Relaxed structures from a DFT study of SiCl2 adsorbed on Si-terminated tetragonal MoSi2(112)

They can include metastable forms and reference structures, such as a clean host or a free molecule. Learned potentials proposed many of the starting structures, and made any amorphous part.

A slab (Cl2Mo24Si61), relaxed in rev-vdW-DF2 with the first 48 atoms held:
87
Lattice="12.8556 0 0 -3.222 9.6417 0 0 0 25" pbc="T T F"
Si 3.178 3.18 6
Si 9.606 3.18 6
Si -0.039 6.394 6
Si 6.389 6.394 6
Si 3.172 9.608 6
Si 9.6 9.608 6
Si 5.609 2.397 6.673
Si 12.036 2.397 6.673
Si 2.392 5.611 6.673
Si 8.82 5.611 6.673
Si -0.825 8.825 6.673
Si 5.603 8.825 6.673
Mo 1.581 1.583 7.321
Mo 8.009 1.583 7.321
Mo 4.793 4.797 7.321
Mo 11.22 4.797 7.321
Mo 1.576 8.011 7.321
Mo 8.004 8.011 7.321
Si 3.982 0.769 7.968
Si 10.41 0.769 7.968
Si 0.765 3.983 7.968
Si 7.193 3.983 7.968
Si 3.977 7.197 7.968
Si 10.404 7.197 7.968
Si 3.196 3.199 8.641
Si 9.624 3.199 8.641
Si -0.02 6.413 8.641
Si 6.407 6.413 8.641
Si 3.191 9.627 8.641
Si 9.619 9.627 8.641
Mo 5.597 2.385 9.289
Mo 12.024 2.385 9.289
Mo 2.38 5.599 9.289
Mo 8.808 5.599 9.289
Mo -0.836 8.813 9.289
Mo 5.591 8.813 9.289
Si 1.57 1.571 9.937
Si 7.997 1.571 9.937
Si 4.781 4.785 9.937
Si 11.209 4.785 9.937
Si 1.564 7.999 9.937
Si 7.992 7.999 9.937
Si 4 0.787 10.609
Si 10.428 0.787 10.609
Si 0.784 4.001 10.609
Si 7.212 4.001 10.609
Si 3.995 7.215 10.609
Si 10.423 7.215 10.609
Mo 3.191 3.186 11.265
Mo 9.617 3.191 11.277
Mo -0.03 6.399 11.261
Mo 6.401 6.399 11.258
Mo 3.182 9.625 11.266
Mo 9.609 9.615 11.264
Si -0.828 8.827 11.847
Si 5.618 2.402 11.908
Si 12.033 2.398 11.853
Si 2.398 5.614 11.85
Si 8.8 5.629 11.85
Si 5.602 8.833 11.856
Si 1.59 1.564 12.722
Si 7.999 1.575 12.742
Si -1.588 4.786 12.674
Si 4.806 4.771 12.743
Si 1.585 7.989 12.732
Si 8.022 7.993 12.727
Mo 4.001 0.794 13.152
Mo 10.452 0.802 13.173
Mo 0.811 4.024 13.176
Mo 7.255 4.049 13.226
Mo 4.02 7.233 13.167
Mo -2.392 7.251 13.173
Si 6.431 6.367 13.838
Si 3.231 9.554 13.85
Si 3.223 3.148 13.857
Si 9.645 3.089 13.877
Si 0.012 6.361 13.863
Si 9.637 9.56 13.865
Si -0.536 2.256 14.325
Si 9.243 5.416 14.278
Si 2.623 5.517 14.334
Si -0.581 8.724 14.328
Si 5.873 8.687 14.347
Si 5.707 2.119 14.489
Si 6.837 3.687 15.697
Cl 5.667 4.941 16.887
Cl 8.291 2.943 17.01

A slab (Cl2Mo24Si61), relaxed in rev-vdW-DF2 with the first 48 atoms held:
87
Lattice="12.8556 0 0 -3.222 9.6417 0 0 0 25" pbc="T T F"
Si 3.178 3.18 6
Si 9.606 3.18 6
Si -0.039 6.394 6
Si 6.389 6.394 6
Si 3.172 9.608 6
Si 9.6 9.608 6
Si 5.609 2.397 6.673
Si 12.036 2.397 6.673
Si 2.392 5.611 6.673
Si 8.82 5.611 6.673
Si -0.825 8.825 6.673
Si 5.603 8.825 6.673
Mo 1.581 1.583 7.321
Mo 8.009 1.583 7.321
Mo 4.793 4.797 7.321
Mo 11.22 4.797 7.321
Mo 1.576 8.011 7.321
Mo 8.004 8.011 7.321
Si 3.982 0.769 7.968
Si 10.41 0.769 7.968
Si 0.765 3.983 7.968
Si 7.193 3.983 7.968
Si 3.977 7.197 7.968
Si 10.404 7.197 7.968
Si 3.196 3.199 8.641
Si 9.624 3.199 8.641
Si -0.02 6.413 8.641
Si 6.407 6.413 8.641
Si 3.191 9.627 8.641
Si 9.619 9.627 8.641
Mo 5.597 2.385 9.289
Mo 12.024 2.385 9.289
Mo 2.38 5.599 9.289
Mo 8.808 5.599 9.289
Mo -0.836 8.813 9.289
Mo 5.591 8.813 9.289
Si 1.57 1.571 9.937
Si 7.997 1.571 9.937
Si 4.781 4.785 9.937
Si 11.209 4.785 9.937
Si 1.564 7.999 9.937
Si 7.992 7.999 9.937
Si 4 0.787 10.609
Si 10.428 0.787 10.609
Si 0.784 4.001 10.609
Si 7.212 4.001 10.609
Si 3.995 7.215 10.609
Si 10.423 7.215 10.609
Mo 3.204 3.204 11.315
Mo 9.621 3.183 11.257
Mo -0.035 6.406 11.259
Mo 6.398 6.407 11.264
Mo 3.195 9.616 11.277
Mo 9.603 9.621 11.265
Si 8.826 5.613 11.844
Si 5.594 2.406 11.914
Si 12.036 2.395 11.852
Si 2.404 5.605 11.852
Si -0.829 8.826 11.854
Si 5.599 8.822 11.851
Si 1.555 1.57 12.725
Si 8.041 1.58 12.667
Si 4.817 4.809 12.701
Si 11.209 4.791 12.724
Si 1.541 8.011 12.704
Si 8.003 8.002 12.709
Mo 4.006 0.788 13.148
Mo 7.255 4.014 13.142
Mo 10.441 0.807 13.177
Mo 0.796 4.029 13.162
Mo -2.42 7.239 13.179
Mo 4.013 7.235 13.171
Si 3.085 3.154 13.897
Si 9.615 3.191 13.854
Si -0.092 6.434 13.856
Si 6.4 6.354 13.867
Si 3.162 9.544 13.861
Si 9.584 9.635 13.868
Si -0.818 2.513 14.342
Si 8.856 5.648 14.322
Si 2.24 5.872 14.312
Si 5.79 8.734 14.332
Si -0.866 9.002 14.342
Si 6.004 2.19 14.419
Si 4.44 3.135 15.849
Cl 4.913 4.883 16.891
Cl 3.391 1.988 17.232

A slab (Cl2Mo24Si61), relaxed in rev-vdW-DF2 with the first 48 atoms held:
87
Lattice="12.8556 0 0 -3.222 9.6417 0 0 0 25" pbc="T T F"
Si 3.178 3.18 6
Si 9.606 3.18 6
Si -0.039 6.394 6
Si 6.389 6.394 6
Si 3.172 9.608 6
Si 9.6 9.608 6
Si 5.609 2.397 6.673
Si 12.036 2.397 6.673
Si 2.392 5.611 6.673
Si 8.82 5.611 6.673
Si -0.825 8.825 6.673
Si 5.603 8.825 6.673
Mo 1.581 1.583 7.321
Mo 8.009 1.583 7.321
Mo 4.793 4.797 7.321
Mo 11.22 4.797 7.321
Mo 1.576 8.011 7.321
Mo 8.004 8.011 7.321
Si 3.982 0.769 7.968
Si 10.41 0.769 7.968
Si 0.765 3.983 7.968
Si 7.193 3.983 7.968
Si 3.977 7.197 7.968
Si 10.404 7.197 7.968
Si 3.196 3.199 8.641
Si 9.624 3.199 8.641
Si -0.02 6.413 8.641
Si 6.407 6.413 8.641
Si 3.191 9.627 8.641
Si 9.619 9.627 8.641
Mo 5.597 2.385 9.289
Mo 12.024 2.385 9.289
Mo 2.38 5.599 9.289
Mo 8.808 5.599 9.289
Mo -0.836 8.813 9.289
Mo 5.591 8.813 9.289
Si 1.57 1.571 9.937
Si 7.997 1.571 9.937
Si 4.781 4.785 9.937
Si 11.209 4.785 9.937
Si 1.564 7.999 9.937
Si 7.992 7.999 9.937
Si 4 0.787 10.609
Si 10.428 0.787 10.609
Si 0.784 4.001 10.609
Si 7.212 4.001 10.609
Si 3.995 7.215 10.609
Si 10.423 7.215 10.609
Mo 3.182 3.188 11.262
Mo 9.61 3.193 11.269
Mo -0.024 6.401 11.258
Mo 6.405 6.39 11.261
Mo 3.184 9.623 11.269
Mo 9.61 9.615 11.267
Si 5.59 2.419 11.819
Si 12.034 2.397 11.85
Si -0.821 8.832 11.843
Si 2.39 5.619 11.851
Si 8.815 5.605 11.938
Si 5.608 8.825 11.854
Si -1.6 4.81 12.647
Si 1.585 1.562 12.735
Si 8.037 1.563 12.716
Si 4.787 4.784 12.741
Si 1.578 7.994 12.737
Si 8.028 7.988 12.723
Mo 4.013 0.808 13.174
Mo 10.458 0.808 13.174
Mo 0.797 4.023 13.171
Mo 7.216 4.019 13.234
Mo -2.393 7.229 13.164
Mo 4.017 7.234 13.163
Si 9.646 3.146 13.841
Si 6.414 6.373 13.835
Si 3.208 3.159 13.863
Si 0.002 6.358 13.865
Si 3.237 9.538 13.87
Si 9.635 9.544 13.877
Si 5.858 2.201 14.239
Si -0.557 2.259 14.319
Si 2.596 5.529 14.335
Si -0.634 8.729 14.302
Si 5.867 8.703 14.341
Si 9.313 5.465 14.583
Si 7.613 4.36 15.725
Cl 8.329 2.79 16.936
Cl 6.24 5.328 16.98

A slab (Cl2Mo24Si61), relaxed in rev-vdW-DF2 with the first 48 atoms held:
87
Lattice="12.8556 0 0 -3.222 9.6417 0 0 0 25" pbc="T T F"
Si 3.178 3.18 6
Si 9.606 3.18 6
Si -0.039 6.394 6
Si 6.389 6.394 6
Si 3.172 9.608 6
Si 9.6 9.608 6
Si 5.609 2.397 6.673
Si 12.036 2.397 6.673
Si 2.392 5.611 6.673
Si 8.82 5.611 6.673
Si -0.825 8.825 6.673
Si 5.603 8.825 6.673
Mo 1.581 1.583 7.321
Mo 8.009 1.583 7.321
Mo 4.793 4.797 7.321
Mo 11.22 4.797 7.321
Mo 1.576 8.011 7.321
Mo 8.004 8.011 7.321
Si 3.982 0.769 7.968
Si 10.41 0.769 7.968
Si 0.765 3.983 7.968
Si 7.193 3.983 7.968
Si 3.977 7.197 7.968
Si 10.404 7.197 7.968
Si 3.196 3.199 8.641
Si 9.624 3.199 8.641
Si -0.02 6.413 8.641
Si 6.407 6.413 8.641
Si 3.191 9.627 8.641
Si 9.619 9.627 8.641
Mo 5.597 2.385 9.289
Mo 12.024 2.385 9.289
Mo 2.38 5.599 9.289
Mo 8.808 5.599 9.289
Mo -0.836 8.813 9.289
Mo 5.591 8.813 9.289
Si 1.57 1.571 9.937
Si 7.997 1.571 9.937
Si 4.781 4.785 9.937
Si 11.209 4.785 9.937
Si 1.564 7.999 9.937
Si 7.992 7.999 9.937
Si 4 0.787 10.609
Si 10.428 0.787 10.609
Si 0.784 4.001 10.609
Si 7.212 4.001 10.609
Si 3.995 7.215 10.609
Si 10.423 7.215 10.609
Mo 3.178 9.613 11.209
Mo 3.195 3.191 11.27
Mo 9.621 3.197 11.254
Mo -0.024 6.408 11.263
Mo 6.395 6.407 11.267
Mo 9.613 9.618 11.26
Si 2.404 5.612 11.847
Si 8.825 5.621 11.848
Si 5.608 2.402 11.872
Si 12.044 2.402 11.851
Si 5.619 8.815 11.871
Si -0.837 8.851 11.852
Si 8.004 1.571 12.675
Si 11.219 4.802 12.735
Si 1.555 7.965 12.682
Si 1.58 1.581 12.762
Si 4.824 4.774 12.765
Si 7.985 8.02 12.797
Mo 4.045 0.812 13.188
Mo 10.426 0.814 13.151
Mo 0.805 4.022 13.164
Mo 7.243 3.994 13.159
Mo -2.411 7.241 13.168
Mo 4.021 7.257 13.189
Si 3.1 9.526 13.713
Si 3.228 3.143 13.879
Si 9.625 3.204 13.855
Si -0.014 6.347 13.88
Si 6.386 6.412 13.878
Si 9.613 9.613 13.858
Si -0.794 2.443 14.318
Si 2.617 5.515 14.309
Si 8.836 5.667 14.31
Si -0.586 8.716 14.316
Si 5.432 9.219 14.534
Si 6.058 2.191 14.553
Si 7.415 0.932 16.139
Cl 8.649 2.15 17.307
Cl 3.02 9.404 17.404

A slab (Cl2Mo24Si61), relaxed in rev-vdW-DF2 with the first 48 atoms held:
87
Lattice="12.8556 0 0 -3.222 9.6417 0 0 0 25" pbc="T T F"
Si 3.178 3.18 6
Si 9.606 3.18 6
Si -0.039 6.394 6
Si 6.389 6.394 6
Si 3.172 9.608 6
Si 9.6 9.608 6
Si 5.609 2.397 6.673
Si 12.036 2.397 6.673
Si 2.392 5.611 6.673
Si 8.82 5.611 6.673
Si -0.825 8.825 6.673
Si 5.603 8.825 6.673
Mo 1.581 1.583 7.321
Mo 8.009 1.583 7.321
Mo 4.793 4.797 7.321
Mo 11.22 4.797 7.321
Mo 1.576 8.011 7.321
Mo 8.004 8.011 7.321
Si 3.982 0.769 7.968
Si 10.41 0.769 7.968
Si 0.765 3.983 7.968
Si 7.193 3.983 7.968
Si 3.977 7.197 7.968
Si 10.404 7.197 7.968
Si 3.196 3.199 8.641
Si 9.624 3.199 8.641
Si -0.02 6.413 8.641
Si 6.407 6.413 8.641
Si 3.191 9.627 8.641
Si 9.619 9.627 8.641
Mo 5.597 2.385 9.289
Mo 12.024 2.385 9.289
Mo 2.38 5.599 9.289
Mo 8.808 5.599 9.289
Mo -0.836 8.813 9.289
Mo 5.591 8.813 9.289
Si 1.57 1.571 9.937
Si 7.997 1.571 9.937
Si 4.781 4.785 9.937
Si 11.209 4.785 9.937
Si 1.564 7.999 9.937
Si 7.992 7.999 9.937
Si 4 0.787 10.609
Si 10.428 0.787 10.609
Si 0.784 4.001 10.609
Si 7.212 4.001 10.609
Si 3.995 7.215 10.609
Si 10.423 7.215 10.609
Mo 3.19 3.188 11.266
Mo 9.609 3.2 11.257
Mo -0.027 6.405 11.287
Mo 6.398 6.404 11.263
Mo 3.177 9.611 11.259
Mo 9.616 9.598 11.328
Si 5.61 2.405 11.846
Si 8.802 5.617 11.817
Si -0.851 8.86 11.849
Si -0.8 2.389 11.864
Si 2.394 5.604 11.86
Si 5.606 8.822 11.856
Si 1.638 7.989 12.635
Si 7.989 1.57 12.711
Si 4.802 4.79 12.725
Si 11.21 4.79 12.672
Si 8.002 8.036 12.738
Si 1.6 1.566 12.786
Mo 4.051 0.814 13.159
Mo 10.415 0.831 13.15
Mo 0.816 4.015 13.163
Mo 7.225 4.015 13.17
Mo -2.38 7.195 13.243
Mo 4.025 7.244 13.183
Si 9.587 3.182 13.845
Si 3.218 3.15 13.864
Si -0.015 6.27 13.903
Si 6.422 6.45 13.85
Si 3.191 9.608 13.861
Si 12.731 0.213 13.958
Si 5.742 2.371 14.34
Si 2.629 5.498 14.348
Si 8.842 5.618 14.258
Si -0.307 8.573 14.266
Si 11.913 2.675 14.376
Si 5.609 8.956 14.367
Si 9.967 8.139 15.471
Cl 8.415 7.763 16.832
Cl -1.318 8.642 16.842
